Relaxed surfaces of NiMoP2O9 (Pnma)

Miller indices refer to the conventional cell with roughly a = 14.0 Å, b = 6.4 Å, c = 8.0 Å. A slab's termination, or an adsorbate's site, needn't be the most stable one. Unless it was free, the lattice is the bulk crystal's, which may come from another functional.

A (001) slab with O2H added as an adsorbate (1 H, 4 Mo, 4 Ni, 38 O and 8 P atoms, net moment 7 μB), relaxed in r2SCAN+U with the first 14 atoms held:
55
Lattice="6.3429 0 0 0 13.8394 0 0 0 23.7486" pbc="T T F"
O 4.755 7.872 6.006
O 1.588 6.999 6.065
O 4.757 10.399 6.491
P 1.587 7.648 7.367
Mo 4.757 8.666 7.464
O 0.351 8.54 7.727
O 2.82 8.542 7.73
P 4.757 11.387 7.736
O 3.501 12.267 7.735
O 6.013 12.267 7.735
O 1.586 3.568 8.576
O 1.586 6.546 8.554
Ni 0.054 13.72 8.892
Ni 3.117 13.72 8.892
O 4.748 7.166 8.849
O 4.758 10.288 8.828
O 0.325 1.624 9.558
O 2.856 1.628 9.561
P 1.589 2.435 9.673
O 3.501 5.139 9.675
O 5.965 5.142 9.671
Mo 1.555 5.128 9.76
P 4.728 6.05 9.854
O 1.601 12.858 9.923
O 4.766 13.499 10.038
O 1.709 10.184 10.629
O 1.581 3.442 10.876
O 1.539 6.006 11.329
O 4.708 6.554 11.302
P 4.818 12.841 11.418
Mo 1.658 11.933 11.483
O 3.586 11.922 11.536
O 6.052 11.937 11.499
O 0.24 8.558 11.855
P 1.568 9.294 11.95
O 2.769 8.433 12.203
O 4.913 2.989 12.342
Ni 3.064 6.553 12.536
Ni 6.27 6.8 12.477
O 4.845 13.831 12.554
O 1.688 13.318 12.713
O 1.523 10.54 12.914
P 4.882 4.14 13.347
O 6.101 5.067 13.328
O 3.59 4.928 13.366
O 0.473 1.394 13.642
O 2.94 1.411 13.649
Mo 4.884 1.485 13.901
P 1.711 0.503 13.973
O 0.802 7.356 14.087
H 1.399 5.596 14.303
O 1.83 6.489 14.269
O 4.929 3.25 14.686
O 1.718 13.631 15.242
O 4.882 0.718 15.372

A (001) slab (4 Mo, 4 Ni, 36 O and 8 P atoms, net moment 8 μB), relaxed in r2SCAN+U with the first 14 atoms held:
52
Lattice="6.3429 0 0 0 13.8394 0 0 0 23.7486" pbc="T T F"
O 4.755 7.872 6.006
O 1.588 6.999 6.065
O 4.757 10.399 6.491
P 1.587 7.648 7.367
Mo 4.757 8.666 7.464
O 0.351 8.54 7.727
O 2.82 8.542 7.73
P 4.757 11.387 7.736
O 3.501 12.267 7.735
O 6.013 12.267 7.735
O 1.586 3.568 8.576
O 1.586 6.546 8.554
Ni 0.054 13.72 8.892
Ni 3.117 13.72 8.892
O 4.757 7.142 8.814
O 4.757 10.284 8.826
O 0.321 1.63 9.565
O 2.853 1.631 9.564
P 1.587 2.436 9.677
O 3.524 5.149 9.701
O 5.988 5.149 9.701
Mo 1.583 5.128 9.76
P 4.755 6.063 9.857
O 1.587 12.851 9.935
O 4.758 13.495 10.026
O 1.591 10.179 10.828
O 1.586 3.453 10.876
O 1.583 6.046 11.325
O 4.757 6.634 11.28
P 4.761 12.906 11.442
Mo 1.59 11.988 11.536
O 3.528 11.993 11.571
O 5.994 11.993 11.569
P 1.585 9.383 12.225
O 4.764 3.179 12.409
O 0.323 8.571 12.383
O 2.841 8.563 12.391
O 4.762 0.115 12.519
Ni 0.035 6.687 12.465
Ni 3.134 6.679 12.464
O 1.589 13.431 12.693
O 1.587 10.69 13.089
P 4.765 4.294 13.465
O 3.505 5.149 13.485
O 6.024 5.15 13.484
O 0.356 1.518 13.619
O 2.827 1.518 13.616
Mo 4.763 1.615 13.893
P 1.592 0.625 13.954
O 4.765 3.344 14.757
O 1.593 13.753 15.222
O 4.762 0.818 15.346

A (001) slab (4 Mo, 4 Ni, 36 O and 8 P atoms, net moment 8 μB), relaxed in r2SCAN with the first 24 atoms held:
52
Lattice="6.3372 0 0 0 13.8099 0 0 0 23.7201" pbc="T T F"
O 4.753 10.238 10.049
O 4.753 7.25 10.174
O 3.516 5.196 10.855
O 5.99 5.196 10.855
O 0.306 1.652 10.958
O 2.863 1.652 10.958
P 1.584 2.437 10.951
Mo 1.584 5.12 11.045
P 4.753 6.064 11.138
O 4.753 13.393 11.13
O 1.584 12.924 11.166
O 1.584 10.416 11.579
O 1.584 3.511 12.141
O 1.584 6.019 12.555
O 4.753 6.488 12.59
P 4.753 12.969 12.583
Mo 1.584 12.025 12.675
O 0.306 8.557 12.762
O 2.863 8.557 12.762
P 1.584 9.341 12.769
O 3.516 12.101 12.865
O 5.99 12.101 12.865
O 4.753 0.345 13.546
O 4.753 3.333 13.672
O 4.753 7.864 7.237
O 1.584 6.964 7.315
O 4.753 10.386 7.731
P 1.584 7.623 8.613
Mo 4.753 8.65 8.7
O 0.349 8.521 8.966
O 2.819 8.521 8.966
P 4.753 11.368 8.98
O 3.498 12.252 8.977
O 6.008 12.252 8.977
O 1.584 3.56 9.825
O 1.584 6.537 9.809
Ni 0.062 13.688 10.132
Ni 3.107 13.688 10.132
Ni 0.062 6.783 13.588
Ni 3.107 6.783 13.588
O 1.584 10.465 13.895
O 1.584 13.442 13.911
P 4.753 4.463 14.74
O 3.498 5.347 14.743
O 6.008 5.347 14.743
O 0.349 1.616 14.754
O 2.819 1.616 14.754
Mo 4.753 1.745 15.02
P 1.584 0.718 15.107
O 4.753 3.481 15.989
O 1.584 0.059 16.405
O 4.753 0.959 16.483

A (001) slab (4 Mo, 4 Ni, 36 O and 8 P atoms, net moment 8 μB), relaxed in r2SCAN with the first 36 atoms held:
52
Lattice="6.3372 0 0 0 13.8099 0 0 0 23.7201" pbc="T T F"
O 4.753 7.864 5.987
O 1.584 6.964 6.065
O 4.753 10.386 6.481
P 1.584 7.623 7.363
Mo 4.753 8.65 7.45
O 0.349 8.521 7.716
O 2.819 8.521 7.716
P 4.753 11.368 7.73
O 3.498 12.252 7.727
O 6.008 12.252 7.727
O 1.584 3.56 8.575
O 1.584 6.537 8.559
O 4.753 10.238 8.799
O 4.753 7.25 8.924
Ni 0.062 13.688 8.882
Ni 3.107 13.688 8.882
O 3.516 5.196 9.605
O 5.99 5.196 9.605
O 0.306 1.652 9.708
O 2.863 1.652 9.708
P 1.584 2.437 9.701
Mo 1.584 5.12 9.795
P 4.753 6.064 9.888
O 1.584 12.924 9.916
O 4.753 13.393 9.88
O 1.584 10.416 10.329
O 1.584 3.511 10.891
O 1.584 6.019 11.305
O 4.753 6.488 11.34
P 4.753 12.969 11.333
Mo 1.584 12.025 11.425
O 0.306 8.557 11.512
O 2.863 8.557 11.512
P 1.584 9.341 11.519
O 3.516 12.101 11.615
O 5.99 12.101 11.615
O 4.753 0.359 12.243
O 4.753 3.581 12.345
Ni 0.069 6.811 12.339
Ni 3.1 6.811 12.339
O 1.584 10.467 12.644
O 1.584 13.49 12.624
O 0.345 1.734 13.322
O 2.824 1.734 13.322
P 4.753 4.597 13.511
Mo 4.753 1.862 13.621
O 3.497 5.476 13.584
O 6.009 5.476 13.584
P 1.584 0.855 13.728
O 4.753 3.535 14.685
O 1.584 0.306 15.077
O 4.753 1.042 15.058

A (001) slab with CO added as an adsorbate (1 C, 4 Mo, 4 Ni, 37 O and 8 P atoms, net moment 6 μB), relaxed in r2SCAN with the first 36 atoms held:
54
Lattice="6.3372 0 0 0 13.8099 0 0 0 23.7201" pbc="T T F"
O 4.753 7.864 5.987
O 1.584 6.964 6.065
O 4.753 10.386 6.481
P 1.584 7.623 7.363
Mo 4.753 8.65 7.45
O 0.349 8.521 7.716
O 2.819 8.521 7.716
P 4.753 11.368 7.73
O 3.498 12.252 7.727
O 6.008 12.252 7.727
O 1.584 3.56 8.575
O 1.584 6.537 8.559
O 4.753 10.238 8.799
O 4.753 7.25 8.924
Ni 0.062 13.688 8.882
Ni 3.107 13.688 8.882
O 3.516 5.196 9.605
O 5.99 5.196 9.605
O 0.306 1.652 9.708
O 2.863 1.652 9.708
P 1.584 2.437 9.701
Mo 1.584 5.12 9.795
P 4.753 6.064 9.888
O 1.584 12.924 9.916
O 4.753 13.393 9.88
O 1.584 10.416 10.329
O 1.584 3.511 10.891
O 1.584 6.019 11.305
O 4.753 6.488 11.34
P 4.753 12.969 11.333
Mo 1.584 12.025 11.425
O 0.306 8.557 11.512
O 2.863 8.557 11.512
P 1.584 9.341 11.519
O 3.516 12.101 11.615
O 5.99 12.101 11.615
O 4.744 0.35 12.254
O 4.641 3.524 12.3
Ni 3.048 6.801 12.311
Ni 6.261 6.98 12.508
O 1.578 13.479 12.636
O 1.576 10.458 12.65
O 0.328 1.718 13.328
O 2.806 1.715 13.35
P 4.707 4.568 13.432
O 6.02 5.389 13.407
Mo 4.739 1.844 13.621
O 3.498 5.483 13.579
P 1.565 0.838 13.743
C 0.578 7.594 14.038
O 4.792 3.546 14.638
O 1.547 0.285 15.091
O 4.729 1.051 15.075
O 0.899 7.943 15.062

A (001) slab with CO added as an adsorbate (1 C, 4 Mo, 4 Ni, 37 O and 8 P atoms, net moment 6 μB), relaxed in r2SCAN with the first 36 atoms held:
54
Lattice="6.3372 0 0 0 13.8099 0 0 0 23.7201" pbc="T T F"
O 4.753 7.864 5.987
O 1.584 6.964 6.065
O 4.753 10.386 6.481
P 1.584 7.623 7.363
Mo 4.753 8.65 7.45
O 0.349 8.521 7.716
O 2.819 8.521 7.716
P 4.753 11.368 7.73
O 3.498 12.252 7.727
O 6.008 12.252 7.727
O 1.584 3.56 8.575
O 1.584 6.537 8.559
O 4.753 10.238 8.799
O 4.753 7.25 8.924
Ni 0.062 13.688 8.882
Ni 3.107 13.688 8.882
O 3.516 5.196 9.605
O 5.99 5.196 9.605
O 0.306 1.652 9.708
O 2.863 1.652 9.708
P 1.584 2.437 9.701
Mo 1.584 5.12 9.795
P 4.753 6.064 9.888
O 1.584 12.924 9.916
O 4.753 13.393 9.88
O 1.584 10.416 10.329
O 1.584 3.511 10.891
O 1.584 6.019 11.305
O 4.753 6.488 11.34
P 4.753 12.969 11.333
Mo 1.584 12.025 11.425
O 0.306 8.557 11.512
O 2.863 8.557 11.512
P 1.584 9.341 11.519
O 3.516 12.101 11.615
O 5.99 12.101 11.615
O 4.756 0.353 12.248
O 4.811 3.538 12.279
Ni 0.169 6.848 12.417
Ni 3.069 6.865 12.387
O 1.59 10.46 12.648
O 1.584 13.484 12.628
O 0.35 1.727 13.329
O 2.828 1.725 13.314
P 4.748 4.574 13.416
O 3.448 5.399 13.451
Mo 4.756 1.852 13.612
O 5.978 5.47 13.572
P 1.591 0.851 13.731
C 1.68 7.27 13.69
O 4.704 3.546 14.623
O 1.686 7.622 14.775
O 1.6 0.304 15.08
O 4.761 1.05 15.06

A (001) slab (4 Mo, 4 Ni, 36 O and 8 P atoms, net moment 8 μB), relaxed in HSE06+D4 with the first 36 atoms held:
52
Lattice="6.3372 0 0 0 13.8099 0 0 0 23.7201" pbc="T T F"
O 4.753 7.864 5.987
O 1.584 6.964 6.065
O 4.753 10.386 6.481
P 1.584 7.623 7.363
Mo 4.753 8.65 7.45
O 0.349 8.521 7.716
O 2.819 8.521 7.716
P 4.753 11.368 7.73
O 3.498 12.252 7.727
O 6.008 12.252 7.727
O 1.584 3.56 8.575
O 1.584 6.537 8.559
O 4.753 10.238 8.799
O 4.753 7.25 8.924
Ni 0.062 13.688 8.882
Ni 3.107 13.688 8.882
O 3.516 5.196 9.605
O 5.99 5.196 9.605
O 0.306 1.652 9.708
O 2.863 1.652 9.708
P 1.584 2.437 9.701
Mo 1.584 5.12 9.795
P 4.753 6.064 9.888
O 1.584 12.924 9.916
O 4.753 13.393 9.88
O 1.584 10.416 10.329
O 1.584 3.511 10.891
O 1.584 6.019 11.305
O 4.753 6.488 11.34
P 4.753 12.969 11.333
Mo 1.584 12.025 11.425
O 0.306 8.557 11.512
O 2.863 8.557 11.512
P 1.584 9.341 11.519
O 3.516 12.101 11.615
O 5.99 12.101 11.615
O 4.753 0.358 12.233
O 4.753 3.558 12.322
Ni 0.052 6.816 12.343
Ni 3.117 6.816 12.343
O 1.584 10.48 12.629
O 1.584 13.475 12.594
O 0.34 1.72 13.275
O 2.828 1.72 13.275
P 4.753 4.575 13.483
Mo 4.753 1.853 13.582
O 3.5 5.446 13.562
O 6.006 5.446 13.562
P 1.584 0.861 13.689
O 4.753 3.5 14.644
O 1.584 0.313 15.033
O 4.753 1.035 15.001

A (001) slab with CO added as an adsorbate (1 C, 4 Mo, 4 Ni, 37 O and 8 P atoms, net moment 6 μB), relaxed in HSE06+D4 with the first 36 atoms held:
54
Lattice="6.3372 0 0 0 13.8099 0 0 0 23.7201" pbc="T T F"
O 4.753 7.864 5.987
O 1.584 6.964 6.065
O 4.753 10.386 6.481
P 1.584 7.623 7.363
Mo 4.753 8.65 7.45
O 0.349 8.521 7.716
O 2.819 8.521 7.716
P 4.753 11.368 7.73
O 3.498 12.252 7.727
O 6.008 12.252 7.727
O 1.584 3.56 8.575
O 1.584 6.537 8.559
O 4.753 10.238 8.799
O 4.753 7.25 8.924
Ni 0.062 13.688 8.882
Ni 3.107 13.688 8.882
O 3.516 5.196 9.605
O 5.99 5.196 9.605
O 0.306 1.652 9.708
O 2.863 1.652 9.708
P 1.584 2.437 9.701
Mo 1.584 5.12 9.795
P 4.753 6.064 9.888
O 1.584 12.924 9.916
O 4.753 13.393 9.88
O 1.584 10.416 10.329
O 1.584 3.511 10.891
O 1.584 6.019 11.305
O 4.753 6.488 11.34
P 4.753 12.969 11.333
Mo 1.584 12.025 11.425
O 0.306 8.557 11.512
O 2.863 8.557 11.512
P 1.584 9.341 11.519
O 3.516 12.101 11.615
O 5.99 12.101 11.615
O 4.764 0.352 12.24
O 4.849 3.506 12.293
Ni 0.098 6.796 12.294
Ni 3.241 6.96 12.504
O 1.586 10.473 12.636
O 1.596 13.463 12.608
O 0.367 1.7 13.297
O 2.853 1.708 13.287
P 4.816 4.545 13.429
O 3.538 5.385 13.456
O 6.045 5.438 13.544
Mo 4.778 1.835 13.585
P 1.612 0.845 13.704
C 2.399 7.504 14.121
O 4.768 3.5 14.617
O 1.625 0.295 15.048
O 4.784 1.033 15.015
O 2.017 7.756 15.139

A (001) slab (4 Mo, 4 Ni, 36 O and 8 P atoms, net moment 8 μB), relaxed in RPBE with the first 24 atoms held:
52
Lattice="6.4578 0 0 0 14.0811 0 0 0 24.1242" pbc="T T F"
O 4.843 10.256 10.239
O 4.843 7.396 10.259
O 0.318 1.804 10.818
O 2.911 1.804 10.818
P 1.614 2.596 10.852
O 3.588 5.376 11.078
O 6.099 5.376 11.078
Mo 1.614 5.293 11.209
P 4.843 6.266 11.328
O 1.614 13.243 11.39
O 4.843 13.84 11.355
O 1.614 10.639 11.966
O 1.614 3.599 12.159
O 1.614 6.203 12.735
O 4.843 6.8 12.769
P 4.843 13.306 12.796
Mo 1.614 12.334 12.916
O 3.588 12.417 13.046
O 6.099 12.417 13.046
O 0.318 8.845 13.306
O 2.911 8.845 13.306
P 1.614 9.636 13.272
O 4.843 0.356 13.865
O 4.843 3.215 13.886
O 4.843 7.977 7.24
O 1.614 6.967 7.362
O 4.843 10.557 7.891
P 1.614 7.705 8.64
Mo 4.843 8.746 8.734
O 0.358 8.627 8.954
O 2.871 8.627 8.954
P 4.843 11.468 9.236
O 3.575 12.375 9.26
O 6.112 12.375 9.26
O 1.614 3.813 9.812
O 1.614 6.688 9.929
Ni 0.069 13.96 10.28
Ni 3.16 13.96 10.28
Ni 0.069 6.919 13.844
Ni 3.16 6.919 13.844
O 1.614 13.728 14.195
O 1.614 10.854 14.313
P 4.843 4.427 14.888
O 3.575 5.334 14.865
O 6.112 5.334 14.865
O 0.358 1.587 15.17
O 2.871 1.587 15.17
Mo 4.843 1.705 15.391
P 1.614 0.665 15.484
O 4.843 3.516 16.234
O 1.614 14.007 16.762
O 4.843 0.937 16.884
